Relaxed surfaces of TaAlCo2 (Fm-3m)

Miller indices refer to the conventional cell with roughly a = 5.9 Å. A slab's termination, or an adsorbate's site, needn't be the most stable one. Unless it was free, the lattice is the bulk crystal's, which may come from another functional.

A (110) slab (5 Al, 10 Co and 5 Ta atoms, net moment 8 μB), relaxed in r2SCAN:
20
Lattice="4.187 0 0 0 5.9212 0 0 0 23.2739" pbc="T T F"
Al 0 2.961 7.398
Ta 0 0 7.465
Co 2.093 1.487 7.577
Co 2.093 4.434 7.577
Al 2.093 0 9.545
Co 0 1.452 9.518
Ta 2.093 2.961 9.531
Co 0 4.469 9.518
Ta 0 0 11.637
Co 2.093 1.471 11.637
Al 0 2.961 11.637
Co 2.093 4.45 11.637
Al 2.093 0 13.729
Ta 2.093 2.961 13.743
Co 0 1.452 13.756
Co 0 4.469 13.756
Co 2.093 1.487 15.696
Co 2.093 4.434 15.696
Ta 0 0 15.809
Al 0 2.961 15.876

A (331) slab (16 Al, 32 Co and 16 Ta atoms, net moment 29 μB), relaxed in r2SCAN:
64
Lattice="8.3739 0 0 2.0935 9.1253 0 0 0 25.7674" pbc="T T F"
Al 4.188 2.843 7.59
Co 2.164 1.381 7.92
Co 6.214 1.39 7.916
Ta 2.092 9.055 8.2
Ta 6.285 9.107 8.193
Co 8.381 7.644 8.587
Co 4.181 7.683 8.589
Al 2.121 6.191 8.76
Al 6.255 6.198 8.777
Co 8.37 4.872 9.243
Co 4.189 4.774 9.271
Ta 2.068 3.38 9.43
Ta 6.309 3.384 9.431
Co 8.374 1.888 9.726
Co 4.186 1.887 9.882
Al 2.097 0.48 10.185
Al 6.278 0.475 10.184
Co 2.097 8.176 10.465
Co 6.28 8.167 10.502
Ta 8.373 6.706 10.842
Ta 4.189 6.713 10.851
Co 2.102 5.277 11.18
Co 6.273 5.27 11.201
Al 4.19 3.831 11.534
Al 8.372 3.831 11.504
Co 2.098 2.413 11.833
Co 6.276 2.417 11.848
Ta 4.19 0.957 12.228
Ta 8.372 0.969 12.19
Co 4.181 8.656 12.537
Co 8.381 8.657 12.54
Al 2.089 7.207 12.88
Al 6.285 7.202 12.887
Co 4.193 5.752 13.23
Co 8.367 5.751 13.227
Ta 2.09 4.326 13.539
Ta 6.283 4.314 13.578
Co 4.183 2.87 13.935
Co 8.378 2.866 13.919
Al 2.09 1.452 14.234
Al 6.283 1.452 14.263
Co 0.007 0.013 14.567
Co 4.178 0.006 14.587
Ta 4.185 7.695 14.917
Ta 8.375 7.702 14.926
Co 2.094 6.242 15.265
Co 6.277 6.232 15.303
Al 4.183 4.803 15.582
Al 8.376 4.808 15.584
Co 2.094 3.396 15.885
Co 6.28 3.395 16.041
Ta 4.212 1.903 16.337
Ta 8.346 1.899 16.337
Co 6.285 0.411 16.524
Co 2.091 0.509 16.497
Al 2.119 8.211 16.99
Al 6.253 8.217 17.007
Co 4.193 6.726 17.179
Co 8.367 6.764 17.181
Ta 2.088 5.302 17.575
Ta 6.282 5.353 17.568
Co 4.117 3.902 17.847
Co 8.44 3.893 17.852
Al 2.092 2.44 18.177

A (111) slab (6 Al, 12 Co and 6 Ta atoms, net moment 12.2 μB), relaxed in r2SCAN:
24
Lattice="4.187 0 0 0 7.252 0 0 0 25.1559" pbc="T T F"
Al 0 2.392 7.596
Co 2.093 1.257 8.446
Co 0 4.765 8.416
Ta 2.093 3.638 9.134
Ta 0 7.251 9.161
Co 2.093 6.057 9.954
Co 0 2.402 10.087
Al 2.093 1.203 10.885
Al 0 4.836 10.872
Co 2.093 3.629 11.708
Co 0 7.244 11.701
Ta 0 2.417 12.578
Ta 2.093 6.043 12.578
Co 2.093 1.206 13.448
Co 0 4.843 13.455
Al 2.093 3.631 14.271
Al 0 7.251 14.284
Co 0 2.433 15.069
Co 2.093 6.029 15.202
Ta 2.093 1.197 16.022
Ta 0 4.836 15.995
Co 0 0.07 16.74
Co 2.093 3.578 16.71
Al 0 2.443 17.56

A (211) slab (9 Al, 18 Co and 9 Ta atoms, net moment 9.9 μB), relaxed in r2SCAN:
36
Lattice="4.187 0 0 0 10.2559 0 0 0 24.5694" pbc="T T F"
Al 0 1.783 7.544
Co 0 4.269 7.649
Ta 0 6.838 7.563
Co 0 9.433 7.606
Ta 2.093 3.434 8.567
Co 2.093 6.042 8.629
Al 2.093 8.581 8.588
Co 2.093 0.893 8.723
Co 0 7.667 9.823
Ta 0 0.006 9.864
Co 0 2.57 9.908
Al 0 5.11 9.895
Al 2.093 1.718 11.071
Co 2.093 4.262 11.067
Ta 2.093 6.828 11.068
Co 2.093 9.382 11.073
Co 0 0.849 12.292
Ta 0 3.419 12.285
Co 0 5.988 12.277
Al 0 8.547 12.285
Ta 2.093 0.009 13.502
Co 2.093 2.576 13.503
Al 2.093 5.119 13.498
Co 2.093 7.711 13.496
Al 0 1.727 14.674
Co 0 4.268 14.662
Ta 0 6.831 14.706
Co 0 9.426 14.746
Co 2.093 5.944 15.847
Co 2.093 0.795 15.94
Ta 2.093 3.404 16.003
Al 2.093 8.512 15.981
Co 0 2.568 16.92
Ta 0 -0.001 17.006
Al 0 5.054 17.025
Co 0 7.66 16.963
